Relaxed structures from a DFT study of Ti on Si's site at the C core of the Frank partial of vacancy type in SiC (P63mc)

They can include metastable forms and reference structures, such as a clean host or a free molecule. Learned potentials proposed many of the starting structures, and made any amorphous part.

The host after the guest has left (360 C and 360 Si atoms), relaxed in r2SCAN:
720
Lattice="15.9459 -19.0004 0.0069 16.0182 19.0004 0.1043 0 0 12.3107" pbc="T T T"
C 17.712 -11.626 0.035
C 15.938 -9.073 0.034
C 14.208 -6.494 0.038
C 10.723 -3.717 0.033
Si 5.352 2.985 0.026
C 5.351 4.922 0.048
Si 21.259 -10.873 0.063
C 21.254 -8.988 0.062
Si 19.475 -8.429 0.055
Si 24.8 -8.042 0.069
C 19.487 -6.543 0.07
Si 15.991 -5.931 0.06
Si 21.241 -5.863 0.076
C 16.045 -4.062 0.089
C 21.26 -3.998 0.092
Si 17.806 -3.437 0.1
Si 12.561 -3.346 0.077
C 17.885 -1.564 0.137
Si 16.145 -0.937 0.138
Si 21.365 -0.913 0.146
C 8.969 2.854 0.116
C 14.288 3.405 0.14
C 19.488 3.423 0.147
Si 10.722 3.734 0.134
Si 21.244 3.992 0.143
Si 16.027 4.055 0.138
C 10.681 5.595 0.109
Si 7.105 5.755 0.081
C 16.006 5.929 0.116
C 21.271 5.852 0.105
Si 12.452 6.368 0.111
Si 17.767 6.573 0.111
C 7.122 7.659 0.074
C 12.466 8.248 0.094
C 17.767 8.466 0.09
Si 10.658 8.677 0.087
Si 15.99 9.078 0.09
C 10.664 10.559 0.069
C 12.698 -1.519 0.152
Si 10.983 -0.886 0.187
C 11.025 0.904 0.235
C 16.124 0.929 0.167
Si 14.385 1.545 0.168
Si 19.54 1.552 0.209
C 21.276 0.917 0.296
Si 9.203 1.006 0.308
Si 6.293 0.273 1.232
Si 7.979 -5.222 1.44
C 8.005 -3.312 1.359
Si 4.46 -2.295 1.444
C 4.458 -0.341 1.419
C 25.254 0.462 1.353
C 16.76 -16.746 1.513
C 13.224 -14.037 1.517
Si 15.022 -13.485 1.535
C 9.727 -11.102 1.518
Si 13.283 -10.825 1.542
C 7.945 -8.392 1.493
Si 11.519 -8.156 1.53
C 11.534 -6.277 1.536
C 6.172 -5.668 1.478
C 2.629 -2.894 1.465
Si 24.231 -1.104 1.542
Si 0.757 0.329 1.481
Si 27.177 0.531 1.494
C 6.321 2.315 1.522
Si 2.637 2.894 1.525
C 18.601 -14.185 1.558
Si 20.386 -13.489 1.588
C 15.038 -11.568 1.555
C 20.393 -11.568 1.599
Si 18.601 -10.985 1.581
C 18.599 -9.089 1.589
C 13.27 -8.935 1.552
C 23.926 -8.748 1.608
Si 16.832 -8.454 1.579
Si 22.121 -8.302 1.604
C 16.853 -6.567 1.597
C 22.122 -6.435 1.613
Si 18.617 -5.935 1.611
Si 13.352 -5.841 1.574
Si 23.87 -5.71 1.605
C 18.657 -4.063 1.634
C 13.417 -3.992 1.609
C 23.848 -3.89 1.601
Si 15.198 -3.422 1.629
Si 20.405 -3.403 1.638
Si 9.828 -3.028 1.573
Si 25.501 -2.978 1.597
C 29.108 -2.935 1.578
C 30.871 -0.305 1.573
C 27.356 2.52 1.577
Si 29.176 3.027 1.597
Si 8.024 3.303 1.635
Si 23.871 3.8 1.58
C 8.021 5.214 1.627
C 23.927 5.645 1.591
Si 25.748 6.001 1.607
Si 9.771 6.091 1.643
Si 20.411 6.511 1.641
C 9.795 7.976 1.628
Si 7.98 8.374 1.613
C 15.122 8.421 1.633
C 20.416 8.394 1.621
Si 23.991 8.721 1.606
Si 13.328 8.938 1.629
Si 18.655 9.082 1.625
C 13.32 10.838 1.611
C 18.644 10.981 1.609
Si 11.512 11.295 1.606
Si 22.206 11.42 1.602
Si 16.86 11.636 1.608
C 11.498 13.211 1.595
C 16.845 13.559 1.591
Si 13.219 14.086 1.588
Si 18.644 14.18 1.587
Si 14.967 16.755 1.575
C 15.295 -1.558 1.671
C 20.499 -1.543 1.677
Si 13.57 -0.923 1.683
Si 18.742 -0.936 1.68
C 13.571 0.92 1.713
C 18.698 0.928 1.735
Si 11.83 1.496 1.746
Si 16.96 1.562 1.707
C 11.673 3.311 1.68
C 16.892 3.438 1.68
C 22.086 3.361 1.687
Si 13.406 3.984 1.676
Si 18.638 4.057 1.681
C 13.367 5.836 1.654
C 18.637 5.933 1.653
Si 15.122 6.534 1.651
C 9.968 -1.197 1.762
Si 22.164 1.516 1.875
C 8.764 -0.106 1.978
C 7.312 -0.581 2.5
Si 24.472 1.276 2.837
Si 7.203 -2.516 2.88
C 14.028 -16.69 3.031
Si 8.852 -7.86 3.029
C 8.849 -5.968 2.993
Si 5.325 -4.94 3.016
C 5.36 -2.991 2.984
C 1.713 -0.317 3.006
Si 3.56 0.318 2.997
Si 15.858 -16.092 3.051
C 15.902 -14.168 3.074
Si 17.7 -13.547 3.095
Si 12.374 -13.299 3.057
C 17.712 -11.63 3.113
C 12.381 -11.387 3.076
Si 15.939 -10.967 3.099
Si 21.262 -10.876 3.139
Si 10.635 -10.575 3.06
C 15.939 -9.074 3.111
C 21.255 -8.99 3.139
C 10.605 -8.687 3.063
Si 14.183 -8.371 3.097
Si 19.476 -8.43 3.133
Si 24.8 -8.042 3.147
C 14.208 -6.495 3.113
C 19.487 -6.543 3.148
C 24.803 -6.171 3.143
Si 15.992 -5.932 3.136
Si 10.677 -5.591 3.071
Si 26.524 -5.27 3.14
C 10.739 -3.732 3.101
Si 12.574 -3.352 3.149
Si 22.996 -3.316 3.138
C 26.495 -3.341 3.134
Si 28.157 -2.334 3.112
C 23.159 -1.42 3.112
C 28.05 -0.271 3.058
Si 29.947 0.357 3.103
C 3.573 2.249 3.055
Si 5.387 2.923 3.077
C 24.69 3.093 3.099
Si 26.535 3.324 3.123
C 5.371 4.883 3.112
C 26.594 5.245 3.144
Si 23.069 6.329 3.14
C 23.073 8.201 3.143
C 10.664 10.559 3.147
C 21.307 10.85 3.144
Si 14.176 11.552 3.146
Si 19.543 11.593 3.145
C 14.151 13.494 3.13
C 19.537 13.515 3.128
Si 15.933 14.191 3.128
C 15.906 16.121 3.114
Si 17.733 16.756 3.113
Si 21.241 -5.863 3.154
C 16.046 -4.063 3.164
C 21.259 -3.998 3.17
Si 17.807 -3.438 3.177
C 17.888 -1.565 3.213
C 12.732 -1.527 3.222
Si 16.15 -0.938 3.213
Si 21.363 -0.913 3.224
C 16.133 0.928 3.244
Si 14.398 1.545 3.245
C 8.982 2.851 3.196
C 14.291 3.405 3.218
C 19.487 3.423 3.225
Si 10.733 3.739 3.213
Si 21.243 3.992 3.221
Si 16.029 4.055 3.216
C 10.683 5.597 3.188
Si 7.11 5.747 3.156
C 16.007 5.929 3.194
C 21.27 5.852 3.183
Si 12.454 6.37 3.189
Si 17.767 6.573 3.189
C 7.124 7.654 3.151
C 12.467 8.248 3.172
C 17.768 8.466 3.168
Si 10.658 8.677 3.165
Si 21.321 8.959 3.155
Si 15.991 9.079 3.168
C 15.976 10.983 3.151
Si 11.031 -0.892 3.255
C 11.068 0.902 3.307
Si 19.538 1.552 3.287
C 21.274 0.917 3.374
Si 9.262 1.015 3.395
C 8.043 -3.371 4.447
Si 6.335 0.276 4.388
C 25.254 0.462 4.43
Si 7.997 -5.251 4.519
C 2.643 -2.89 4.546
Si 4.484 -2.296 4.531
C 4.504 -0.342 4.518
C 16.773 -16.747 4.586
C 18.608 -14.192 4.631
C 13.225 -14.038 4.594
Si 15.022 -13.485 4.612
C 15.038 -11.569 4.632
C 9.728 -11.104 4.596
Si 13.284 -10.826 4.619
C 13.272 -8.937 4.629
C 7.947 -8.397 4.569
Si 11.521 -8.161 4.607
C 11.539 -6.284 4.612
C 6.18 -5.673 4.558
Si 9.86 -3.061 4.644
Si 24.231 -1.104 4.619
C 30.888 -0.303 4.644
Si 0.787 0.33 4.55
Si 27.178 0.531 4.57
C 6.341 2.303 4.618
Si 2.653 2.887 4.598
Si 20.397 -13.508 4.657
C 20.397 -11.58 4.669
Si 18.604 -10.99 4.655
C 18.601 -9.092 4.666
C 23.926 -8.748 4.685
Si 16.833 -8.456 4.657
Si 22.121 -8.302 4.681
C 16.852 -6.568 4.675
C 22.122 -6.435 4.69
Si 18.616 -5.935 4.689
Si 13.354 -5.844 4.652
Si 23.87 -5.71 4.682
C 18.655 -4.063 4.712
C 13.424 -3.996 4.686
C 23.848 -3.89 4.678
Si 15.203 -3.424 4.707
Si 20.404 -3.403 4.716
Si 25.5 -2.977 4.674
C 29.111 -2.933 4.655
C 15.308 -1.56 4.749
C 27.356 2.521 4.654
Si 29.177 3.028 4.673
Si 8.032 3.302 4.717
Si 23.871 3.8 4.657
C 8.023 5.211 4.705
C 23.927 5.646 4.668
C 13.368 5.836 4.732
C 18.637 5.933 4.731
Si 25.748 6.001 4.684
Si 9.772 6.091 4.721
Si 15.123 6.535 4.73
Si 20.411 6.511 4.719
C 9.795 7.975 4.706
Si 7.981 8.373 4.69
C 15.122 8.422 4.711
C 20.416 8.393 4.698
Si 23.991 8.718 4.683
Si 13.328 8.938 4.707
Si 18.656 9.082 4.703
C 13.32 10.839 4.689
C 18.646 10.983 4.688
Si 11.512 11.296 4.683
Si 22.207 11.417 4.681
Si 16.862 11.638 4.686
C 11.499 13.212 4.672
C 16.849 13.561 4.67
Si 13.22 14.088 4.666
Si 18.65 14.184 4.666
Si 14.973 16.758 4.65
C 20.498 -1.543 4.756
C 10.053 -1.233 4.813
Si 13.586 -0.927 4.76
Si 18.74 -0.937 4.76
C 13.59 0.917 4.79
C 18.697 0.928 4.815
Si 11.856 1.499 4.82
Si 16.96 1.56 4.788
C 11.677 3.312 4.76
C 16.891 3.437 4.759
C 22.086 3.361 4.764
Si 13.409 3.985 4.755
Si 18.637 4.057 4.76
C 8.846 -0.212 4.992
Si 22.164 1.516 4.953
C 7.518 -0.743 5.354
Si 24.472 1.276 5.914
Si 7.254 -2.524 5.955
C 14.03 -16.69 6.104
Si 15.861 -16.093 6.123
C 15.904 -14.168 6.148
Si 12.375 -13.299 6.134
Si 10.637 -10.578 6.138
C 10.609 -8.693 6.142
Si 8.858 -7.873 6.107
C 8.86 -5.992 6.072
Si 5.338 -4.93 6.095
C 5.385 -2.97 6.069
C 1.722 -0.314 6.085
C 28.052 -0.27 6.131
Si 3.578 0.325 6.096
C 3.579 2.252 6.136
Si 17.702 -13.548 6.168
C 17.713 -11.63 6.187
C 12.382 -11.389 6.154
Si 15.939 -10.967 6.176
Si 21.262 -10.877 6.212
C 15.939 -9.074 6.189
C 21.255 -8.991 6.215
Si 14.183 -8.371 6.176
Si 19.475 -8.43 6.21
Si 24.8 -8.042 6.224
C 14.207 -6.495 6.193
C 19.486 -6.544 6.226
C 24.803 -6.171 6.22
Si 15.991 -5.932 6.215
Si 21.241 -5.863 6.231
Si 10.684 -5.603 6.151
Si 26.524 -5.27 6.217
C 16.045 -4.062 6.245
C 21.259 -3.998 6.248
C 10.755 -3.748 6.182
Si 12.583 -3.359 6.228
Si 22.996 -3.316 6.215
C 26.495 -3.34 6.211
Si 28.157 -2.334 6.188
C 23.159 -1.42 6.189
Si 29.949 0.357 6.173
Si 5.39 2.922 6.171
C 24.69 3.093 6.176
Si 26.536 3.324 6.2
C 5.371 4.885 6.19
C 26.595 5.245 6.221
Si 7.109 5.747 6.233
Si 23.069 6.329 6.218
C 7.124 7.655 6.228
C 12.466 8.247 6.25
C 23.074 8.202 6.222
C 17.767 8.466 6.246
Si 10.658 8.677 6.242
Si 21.321 8.958 6.233
Si 15.991 9.079 6.246
C 10.664 10.559 6.224
C 21.308 10.848 6.222
C 15.977 10.983 6.228
Si 14.177 11.552 6.224
Si 19.546 11.597 6.223
C 14.151 13.494 6.207
C 19.545 13.522 6.207
Si 15.934 14.192 6.206
C 15.907 16.123 6.191
Si 17.735 16.76 6.188
Si 17.806 -3.438 6.257
C 17.887 -1.565 6.294
C 12.754 -1.534 6.3
Si 11.06 -0.901 6.325
Si 16.148 -0.939 6.297
Si 21.363 -0.913 6.302
C 16.13 0.927 6.328
Si 14.394 1.543 6.331
C 8.975 2.841 6.277
C 14.289 3.403 6.299
C 19.488 3.422 6.303
Si 10.729 3.735 6.292
Si 21.243 3.992 6.298
Si 16.028 4.054 6.295
C 10.682 5.594 6.266
C 16.006 5.928 6.272
C 21.271 5.852 6.26
Si 12.453 6.368 6.267
Si 17.767 6.573 6.267
C 11.078 0.896 6.361
Si 9.273 1.003 6.439
Si 19.538 1.552 6.366
C 21.274 0.916 6.452
C 8.067 -3.427 7.499
C 25.255 0.462 7.506
C 6.182 -5.677 7.636
Si 8.007 -5.282 7.594
C 2.635 -2.886 7.622
Si 4.472 -2.274 7.608
Si 0.763 0.33 7.619
Si 27.179 0.531 7.646
C 16.766 -16.745 7.66
C 18.605 -14.186 7.707
C 13.226 -14.038 7.671
Si 15.023 -13.486 7.688
Si 20.389 -13.491 7.728
C 15.04 -11.569 7.709
C 20.394 -11.57 7.743
C 9.728 -11.104 7.675
Si 18.602 -10.986 7.731
Si 13.284 -10.826 7.697
C 18.599 -9.089 7.743
C 13.272 -8.937 7.708
Si 16.831 -8.454 7.735
C 7.949 -8.396 7.652
Si 11.521 -8.161 7.689
C 11.537 -6.284 7.698
Si 13.353 -5.844 7.734
Si 9.867 -3.065 7.712
C 29.108 -2.934 7.731
Si 24.231 -1.104 7.696
C 4.427 -0.323 7.668
C 30.876 -0.304 7.715
C 6.303 2.38 7.744
C 27.357 2.52 7.73
Si 2.644 2.893 7.675
Si 29.178 3.027 7.749
Si 23.871 3.8 7.735
C 23.927 5.646 7.746
C 11.498 13.211 7.749
C 16.848 13.562 7.747
Si 13.219 14.087 7.743
Si 18.649 14.188 7.742
Si 14.968 16.756 7.725
C 23.926 -8.747 7.762
Si 22.12 -8.302 7.758
C 16.851 -6.567 7.753
C 22.122 -6.435 7.767
Si 18.616 -5.935 7.767
Si 23.869 -5.711 7.759
C 18.655 -4.063 7.791
C 13.42 -3.995 7.773
C 23.848 -3.891 7.755
Si 15.199 -3.424 7.79
Si 20.404 -3.403 7.795
Si 25.5 -2.977 7.751
C 15.299 -1.559 7.835
C 20.498 -1.543 7.834
Si 13.574 -0.929 7.85
Si 18.74 -0.937 7.839
Si 8.02 3.308 7.804
C 11.668 3.305 7.841
C 16.892 3.437 7.837
C 22.086 3.361 7.842
Si 13.402 3.981 7.835
Si 18.637 4.057 7.837
C 8.02 5.216 7.782
C 13.365 5.833 7.81
C 18.637 5.933 7.809
Si 25.748 6.001 7.762
Si 9.769 6.091 7.799
Si 15.12 6.533 7.807
Si 20.411 6.511 7.797
C 9.795 7.975 7.784
Si 7.98 8.375 7.767
C 15.121 8.42 7.788
C 20.416 8.393 7.777
Si 23.992 8.718 7.763
Si 13.327 8.937 7.785
Si 18.656 9.083 7.78
C 13.32 10.838 7.766
C 18.646 10.984 7.764
Si 11.512 11.295 7.761
Si 22.206 11.414 7.758
Si 16.862 11.638 7.763
C 10.05 -1.23 7.864
C 8.844 -0.174 7.949
C 13.567 0.916 7.876
C 18.697 0.928 7.895
Si 11.824 1.489 7.905
Si 16.959 1.56 7.869
C 7.488 -0.754 7.991
Si 22.165 1.516 8.03
Si 6.118 0.463 8.158
Si 7.235 -2.54 8.911
Si 24.474 1.275 8.991
C 5.374 -2.963 9.13
C 14.027 -16.691 9.182
Si 15.857 -16.092 9.201
C 15.903 -14.168 9.226
Si 17.7 -13.544 9.247
Si 12.376 -13.299 9.212
C 12.382 -11.388 9.232
Si 10.636 -10.576 9.217
C 10.606 -8.69 9.222
Si 8.855 -7.866 9.193
C 8.852 -5.978 9.164
Si 10.677 -5.592 9.235
Si 5.332 -4.93 9.166
C 1.648 -0.317 9.168
C 28.049 -0.271 9.209
Si 3.453 0.32 9.187
C 3.547 2.266 9.222
C 17.713 -11.627 9.266
Si 15.939 -10.966 9.254
Si 21.259 -10.874 9.291
C 15.938 -9.073 9.267
C 21.254 -8.989 9.293
Si 14.182 -8.371 9.255
Si 19.474 -8.429 9.287
Si 24.8 -8.042 9.301
C 14.207 -6.495 9.273
C 19.486 -6.543 9.303
C 24.803 -6.171 9.297
Si 15.99 -5.931 9.294
Si 21.241 -5.864 9.309
Si 26.523 -5.271 9.294
C 16.044 -4.062 9.325
C 21.259 -3.998 9.326
C 10.736 -3.731 9.271
Si 12.569 -3.352 9.312
Si 17.805 -3.438 9.335
Si 22.996 -3.316 9.293
C 26.494 -3.341 9.288
Si 28.156 -2.336 9.265
C 23.16 -1.42 9.267
Si 29.944 0.356 9.251
Si 5.349 3.013 9.267
C 24.691 3.093 9.254
Si 26.536 3.324 9.277
C 5.35 4.935 9.275
C 26.595 5.245 9.299
C 10.677 5.59 9.344
Si 7.106 5.758 9.312
C 16.005 5.928 9.349
C 21.271 5.852 9.338
Si 23.07 6.329 9.296
Si 12.45 6.366 9.345
Si 17.766 6.573 9.344
C 7.123 7.661 9.305
C 12.465 8.246 9.327
C 23.074 8.202 9.301
C 17.767 8.466 9.323
Si 10.658 8.677 9.32
Si 21.321 8.958 9.312
Si 15.99 9.078 9.323
C 10.663 10.559 9.302
C 21.307 10.849 9.3
C 15.975 10.982 9.304
Si 14.175 11.55 9.301
Si 19.545 11.596 9.3
C 14.148 13.492 9.284
C 19.541 13.522 9.283
Si 15.929 14.189 9.282
C 15.895 16.117 9.268
Si 17.715 16.756 9.264
C 17.884 -1.565 9.373
C 12.713 -1.525 9.389
Si 11.002 -0.899 9.416
Si 16.145 -0.938 9.377
Si 21.364 -0.913 9.379
C 16.124 0.928 9.405
Si 14.385 1.543 9.409
Si 19.539 1.552 9.444
C 8.955 2.834 9.353
C 14.288 3.403 9.376
C 19.489 3.423 9.381
Si 10.714 3.727 9.371
Si 21.244 3.992 9.376
Si 16.027 4.054 9.372
C 11.01 0.893 9.451
C 21.275 0.917 9.529
Si 9.177 0.965 9.511
Si 6.062 0.452 10.543
C 8.012 -3.316 10.577
C 25.255 0.462 10.585
C 16.755 -16.745 10.744
C 13.225 -14.038 10.749
C 7.946 -8.393 10.731
C 6.174 -5.667 10.711
Si 7.983 -5.227 10.669
C 2.621 -2.894 10.695
Si 4.446 -2.277 10.683
C 4.33 -0.334 10.726
Si 0.74 0.33 10.712
Si 27.178 0.531 10.725
C 18.599 -14.18 10.79
Si 15.023 -13.485 10.767
Si 20.381 -13.476 10.821
C 15.039 -11.568 10.788
C 20.391 -11.561 10.829
C 9.727 -11.103 10.752
Si 18.599 -10.982 10.812
Si 13.283 -10.825 10.775
C 18.598 -9.087 10.821
C 13.27 -8.935 10.786
C 23.926 -8.747 10.841
Si 16.831 -8.453 10.812
Si 22.12 -8.302 10.836
Si 11.519 -8.156 10.767
C 16.852 -6.566 10.831
C 22.122 -6.435 10.845
C 11.533 -6.277 10.777
Si 18.617 -5.935 10.844
Si 13.351 -5.84 10.812
Si 23.869 -5.711 10.837
C 23.848 -3.891 10.833
Si 9.828 -3.028 10.8
Si 25.501 -2.978 10.83
C 29.105 -2.936 10.81
Si 24.232 -1.104 10.774
C 30.862 -0.306 10.802
C 6.266 2.416 10.815
C 27.357 2.52 10.809
Si 2.629 2.9 10.761
Si 29.177 3.027 10.829
Si 23.872 3.8 10.813
C 23.927 5.646 10.824
Si 25.748 6.001 10.84
Si 7.98 8.376 10.846
Si 23.991 8.72 10.841
C 13.319 10.837 10.843
C 18.644 10.982 10.841
Si 11.511 11.295 10.839
Si 22.206 11.419 10.835
Si 16.86 11.636 10.84
C 11.497 13.21 10.827
C 16.843 13.558 10.824
Si 13.217 14.085 10.821
Si 18.641 14.182 10.818
Si 14.962 16.754 10.805
C 18.656 -4.063 10.868
C 13.415 -3.992 10.85
Si 15.196 -3.422 10.867
Si 20.405 -3.403 10.872
C 15.289 -1.557 10.911
C 20.499 -1.543 10.911
Si 13.56 -0.924 10.926
Si 18.741 -0.936 10.916
C 13.553 0.919 10.948
Si 16.959 1.562 10.943
Si 8.007 3.31 10.877
C 11.665 3.305 10.914
C 16.892 3.438 10.914
C 22.087 3.361 10.92
Si 13.4 3.98 10.909
Si 18.638 4.057 10.914
C 8.017 5.219 10.86
C 13.364 5.833 10.887
C 18.637 5.933 10.886
Si 9.768 6.091 10.876
Si 15.12 6.533 10.884
Si 20.411 6.511 10.875
C 9.794 7.976 10.861
C 15.121 8.42 10.865
C 20.415 8.393 10.854
Si 13.327 8.937 10.862
Si 18.655 9.082 10.857
C 9.951 -1.195 10.979
C 18.697 0.928 10.971
Si 11.802 1.487 10.979
Si 22.166 1.516 11.108
C 8.731 -0.081 11.151
C 7.25 -0.539 11.637
Si 7.172 -2.487 12.057
Si 24.474 1.275 12.069
C 8.841 -5.954 12.233
Si 5.32 -4.937 12.244
C 5.345 -2.986 12.209
C 14.025 -16.691 12.263
Si 15.854 -16.092 12.284
C 15.901 -14.167 12.307
Si 17.698 -13.543 12.329
Si 12.375 -13.299 12.29
C 12.38 -11.386 12.309
Si 15.938 -10.966 12.332
Si 10.634 -10.573 12.294
C 10.602 -8.684 12.298
Si 14.182 -8.37 12.331
Si 8.85 -7.853 12.266
Si 10.671 -5.581 12.308
Si 28.155 -2.336 12.345
C 23.16 -1.42 12.344
C 1.657 -0.316 12.253
C 28.047 -0.271 12.291
Si 3.475 0.321 12.255
Si 29.94 0.356 12.336
C 3.545 2.262 12.299
C 24.691 3.093 12.332
C 15.896 16.117 12.346
Si 17.716 16.756 12.344
C 24.803 -6.171 12.376
Si 26.523 -5.271 12.373
Si 22.997 -3.316 12.371
C 26.494 -3.341 12.367
Si 26.536 3.324 12.356
C 26.595 5.245 12.377
Si 23.069 6.329 12.373
C 23.073 8.201 12.378
Si 21.32 8.96 12.388
C 21.306 10.851 12.376
C 15.975 10.982 12.383
Si 14.175 11.55 12.379
Si 19.541 11.593 12.377
C 14.148 13.492 12.362
C 19.533 13.515 12.36
Si 15.929 14.188 12.36
